Relaxed structures: Ni(111) on WO3(001) (monoclinic tungsten trioxide structure)

The metal film is strained to fit the substrate, and the learned potential PET-MAD placed it. DFT then relaxed the substrate's upper half and the film's two nearest planes, with the rest of the film rigid.

The substrate's slab alone (96 O and 32 W atoms), relaxed in r2SCAN+rVV10:
128
Lattice="7.2767 0 0 0 14.8647 0 0 0 34.1434" pbc="T T F"
O 5.544 0.292 5.5
O 2.495 3.862 5.516
O 5.544 7.724 5.5
O 2.495 11.294 5.516
O 0.443 0.199 7.166
W 5.81 0.164 7.158
O 0.349 3.53 7.195
W 2.249 3.606 7.164
O 0.443 7.631 7.166
W 5.81 7.596 7.158
O 0.349 10.962 7.195
W 2.249 11.039 7.164
O 2.436 1.771 7.266
O 6.014 5.604 7.262
O 2.436 9.203 7.266
O 6.014 13.036 7.262
O 5.695 1.956 7.661
O 1.993 5.554 7.687
O 4.001 7.247 7.718
O 5.695 9.389 7.661
O 1.993 12.986 7.687
O 4.001 14.679 7.718
O 4.058 3.915 7.767
O 4.058 11.347 7.767
W 5.916 3.893 7.898
W 2.147 7.356 7.901
W 5.916 11.325 7.898
W 2.147 14.789 7.901
O 1.942 3.378 9.484
O 6.154 7.291 9.467
O 1.942 10.81 9.484
O 6.154 14.724 9.467
O 1.895 0.189 9.588
O 6.216 4.09 9.584
O 1.895 7.621 9.588
O 6.216 11.522 9.584
W 5.929 0.155 11.164
O 4.07 0.284 11.188
O 6.212 1.935 11.239
W 2.243 3.537 11.184
O 4.108 3.466 11.165
O 2.493 5.518 11.187
W 5.929 7.587 11.164
O 4.07 7.716 11.188
O 6.212 9.367 11.239
O 4.108 10.898 11.165
W 2.243 10.969 11.184
O 2.493 12.951 11.187
O 2.046 1.812 11.741
O 5.605 5.664 11.728
W 2.287 7.246 11.736
O 2.046 9.245 11.741
O 5.605 13.096 11.728
W 2.287 14.679 11.736
W 5.888 3.876 11.767
O 0.48 4.001 11.773
O 0.415 7.172 11.783
W 5.888 11.308 11.767
O 0.48 11.433 11.773
O 0.415 14.605 11.783
O 5.633 3.509 13.427
O 2.609 7.055 13.41
O 5.633 10.941 13.427
O 2.609 14.488 13.41
O 5.634 0.377 13.523
O 2.61 3.924 13.506
O 5.634 7.81 13.523
O 2.61 11.356 13.506
O 0.487 3.488 15.147
O 6.183 5.596 15.134
O 0.488 10.92 15.148
O 6.183 13.029 15.133
O 0.551 0.312 15.151
O 2.636 1.825 15.243
W 2.349 3.619 15.173
W 5.986 7.417 15.159
O 0.551 7.745 15.151
O 2.636 9.257 15.243
W 2.354 11.052 15.174
W 5.984 14.85 15.159
O 2.027 5.556 15.684
O 2.028 12.988 15.684
O 5.753 1.887 15.773
W 5.969 3.698 15.77
O 4.134 4.031 15.764
O 4.169 7.2 15.765
W 2.318 7.34 15.782
O 5.753 9.319 15.773
W 5.973 11.129 15.769
O 4.136 11.462 15.765
O 4.168 14.633 15.765
W 2.316 14.773 15.782
O 6.365 7.186 17.331
O 6.367 14.618 17.331
O 2.026 3.427 17.351
O 2.024 10.86 17.351
O 2.071 0.186 17.477
O 6.297 3.975 17.451
O 2.072 7.619 17.479
O 6.3 11.409 17.451
W 2.343 3.669 19.029
W 6.096 7.43 19.018
W 2.339 11.102 19.029
W 6.098 14.863 19.018
O 4.242 0.113 19.172
O 4.187 3.457 19.172
O 2.536 5.49 19.231
O 4.241 7.545 19.175
O 4.186 10.891 19.168
O 2.536 12.922 19.232
O 6.244 1.801 19.263
O 6.244 9.234 19.262
O 2.249 1.847 19.702
O 5.816 5.588 19.653
O 2.25 9.28 19.704
O 5.817 13.021 19.654
W 5.997 3.747 19.779
O 0.616 3.828 19.767
O 0.527 7.177 19.764
W 2.418 7.415 19.778
W 5.993 11.179 19.777
O 0.615 11.259 19.766
O 0.528 14.608 19.763
W 2.421 14.848 19.778
O 5.736 3.509 21.426
O 2.715 7.189 21.422
O 5.731 10.941 21.424
O 2.716 14.623 21.42

The substrate's slab alone (96 O and 32 W atoms), relaxed in r2SCAN+rVV10:
128
Lattice="7.2767 0 0 0 14.8647 0 0 0 34.1434" pbc="T T F"
O 5.544 0.292 5.5
O 2.495 3.862 5.516
O 5.544 7.724 5.5
O 2.495 11.294 5.516
O 0.443 0.199 7.166
W 5.81 0.164 7.158
O 0.349 3.53 7.195
W 2.249 3.606 7.164
O 0.443 7.631 7.166
W 5.81 7.596 7.158
O 0.349 10.962 7.195
W 2.249 11.039 7.164
O 2.436 1.771 7.266
O 6.014 5.604 7.262
O 2.436 9.203 7.266
O 6.014 13.036 7.262
O 5.695 1.956 7.661
O 1.993 5.554 7.687
O 4.001 7.247 7.718
O 5.695 9.389 7.661
O 1.993 12.986 7.687
O 4.001 14.679 7.718
O 4.058 3.915 7.767
O 4.058 11.347 7.767
W 5.916 3.893 7.898
W 2.147 7.356 7.901
W 5.916 11.325 7.898
W 2.147 14.789 7.901
O 1.942 3.378 9.484
O 6.154 7.291 9.467
O 1.942 10.81 9.484
O 6.154 14.724 9.467
O 1.895 0.189 9.588
O 6.216 4.09 9.584
O 1.895 7.621 9.588
O 6.216 11.522 9.584
W 5.929 0.155 11.164
O 4.07 0.284 11.188
O 6.212 1.935 11.239
W 2.243 3.537 11.184
O 4.108 3.466 11.165
O 2.493 5.518 11.187
W 5.929 7.587 11.164
O 4.07 7.716 11.188
O 6.212 9.367 11.239
O 4.108 10.898 11.165
W 2.243 10.969 11.184
O 2.493 12.951 11.187
O 2.046 1.812 11.741
O 5.605 5.664 11.728
W 2.287 7.246 11.736
O 2.046 9.245 11.741
O 5.605 13.096 11.728
W 2.287 14.679 11.736
W 5.888 3.876 11.767
O 0.48 4.001 11.773
O 0.415 7.172 11.783
W 5.888 11.308 11.767
O 0.48 11.433 11.773
O 0.415 14.605 11.783
O 5.633 3.509 13.427
O 2.609 7.055 13.41
O 5.633 10.941 13.427
O 2.609 14.488 13.41
O 5.634 0.377 13.523
O 2.61 3.924 13.506
O 5.634 7.81 13.523
O 2.61 11.356 13.506
W 5.958 0.188 15.197
O 0.552 0.26 15.15
O 2.639 1.768 15.204
O 0.488 3.431 15.16
W 2.36 3.556 15.167
O 6.197 5.62 15.189
W 5.958 7.62 15.197
O 0.552 7.692 15.15
O 2.639 9.2 15.204
O 0.488 10.864 15.16
W 2.36 10.988 15.167
O 6.197 13.052 15.189
O 5.752 1.914 15.747
W 6.005 3.897 15.747
O 2.032 5.497 15.695
O 4.174 7.148 15.744
O 5.752 9.347 15.747
W 6.005 11.329 15.747
O 2.032 12.929 15.695
O 4.174 14.581 15.744
O 4.136 3.966 15.768
W 2.316 7.276 15.769
O 4.136 11.398 15.768
W 2.316 14.708 15.769
O 2.029 3.341 17.348
O 6.351 7.241 17.345
O 2.029 10.774 17.348
O 6.351 14.673 17.345
O 6.305 4.06 17.448
O 6.305 11.492 17.448
O 2.091 0.141 17.466
O 2.091 7.573 17.466
W 6.101 0.081 19.031
W 2.331 3.537 19.035
W 6.101 7.514 19.031
W 2.331 10.969 19.035
O 4.246 0.188 19.218
O 6.256 1.882 19.237
O 4.19 3.521 19.162
O 4.246 7.621 19.218
O 6.256 9.314 19.237
O 4.19 10.953 19.162
O 2.552 5.477 19.276
O 2.552 12.909 19.276
O 2.234 1.829 19.67
O 0.621 3.906 19.738
O 5.811 5.665 19.672
O 2.234 9.262 19.67
O 0.621 11.338 19.738
O 5.811 13.097 19.672
W 5.997 3.833 19.767
O 0.527 7.236 19.767
W 2.439 7.266 19.776
W 5.997 11.265 19.767
O 0.527 14.668 19.767
W 2.439 14.698 19.776
O 5.75 3.564 21.413
O 2.704 7.142 21.435
O 5.75 10.996 21.413
O 2.704 14.575 21.435

The strained film alone (84 Ni atoms), relaxed in r2SCAN+rVV10:
84
Lattice="7.2767 0 0 0 14.8647 0 0 0 34.1434" pbc="T T F"
Ni 1.36 0.926 23.68
Ni 3.786 0.926 23.68
Ni 6.211 0.926 23.68
Ni 2.4 3.049 23.68
Ni 4.825 3.049 23.68
Ni 7.251 3.049 23.68
Ni 1.014 5.173 23.68
Ni 3.439 5.173 23.68
Ni 5.865 5.173 23.68
Ni 2.053 7.296 23.68
Ni 4.479 7.296 23.68
Ni 6.904 7.296 23.68
Ni 0.667 9.42 23.68
Ni 3.093 9.42 23.68
Ni 5.518 9.42 23.68
Ni 1.707 11.543 23.68
Ni 4.132 11.543 23.68
Ni 6.558 11.543 23.68
Ni 0.321 13.667 23.68
Ni 2.746 13.667 23.68
Ni 5.172 13.667 23.68
Ni 0.136 1.645 25.667
Ni 2.562 1.645 25.667
Ni 4.988 1.645 25.667
Ni 1.176 3.768 25.667
Ni 3.601 3.768 25.667
Ni 6.027 3.768 25.667
Ni 2.215 5.892 25.667
Ni 4.641 5.892 25.667
Ni 7.066 5.892 25.667
Ni 0.829 8.015 25.667
Ni 3.255 8.015 25.667
Ni 5.681 8.015 25.667
Ni 1.869 10.139 25.667
Ni 4.294 10.139 25.667
Ni 6.72 10.139 25.667
Ni 0.483 12.262 25.667
Ni 2.908 12.262 25.667
Ni 5.334 12.262 25.667
Ni 1.522 14.386 25.667
Ni 3.948 14.386 25.667
Ni 6.373 14.386 25.667
Ni 0.298 0.246 27.662
Ni 2.724 0.246 27.662
Ni 5.149 0.246 27.662
Ni 1.338 2.369 27.662
Ni 3.763 2.369 27.662
Ni 6.189 2.369 27.662
Ni 2.377 4.493 27.662
Ni 4.803 4.493 27.662
Ni 7.228 4.493 27.662
Ni 0.991 6.616 27.662
Ni 3.417 6.616 27.662
Ni 5.842 6.616 27.662
Ni 2.031 8.74 27.662
Ni 4.456 8.74 27.662
Ni 6.882 8.74 27.662
Ni 0.645 10.863 27.662
Ni 3.07 10.863 27.662
Ni 5.496 10.863 27.662
Ni 1.684 12.987 27.662
Ni 4.11 12.987 27.662
Ni 6.535 12.987 27.662
Ni 1.453 0.953 29.663
Ni 3.879 0.953 29.663
Ni 6.304 0.953 29.663
Ni 0.067 3.077 29.663
Ni 2.493 3.077 29.663
Ni 4.918 3.077 29.663
Ni 1.107 5.201 29.663
Ni 3.532 5.201 29.663
Ni 5.958 5.201 29.663
Ni 2.146 7.324 29.663
Ni 4.572 7.324 29.663
Ni 6.997 7.324 29.663
Ni 0.76 9.448 29.663
Ni 3.186 9.448 29.663
Ni 5.611 9.448 29.663
Ni 1.8 11.571 29.663
Ni 4.225 11.571 29.663
Ni 6.651 11.571 29.663
Ni 0.414 13.695 29.663
Ni 2.839 13.695 29.663
Ni 5.265 13.695 29.663
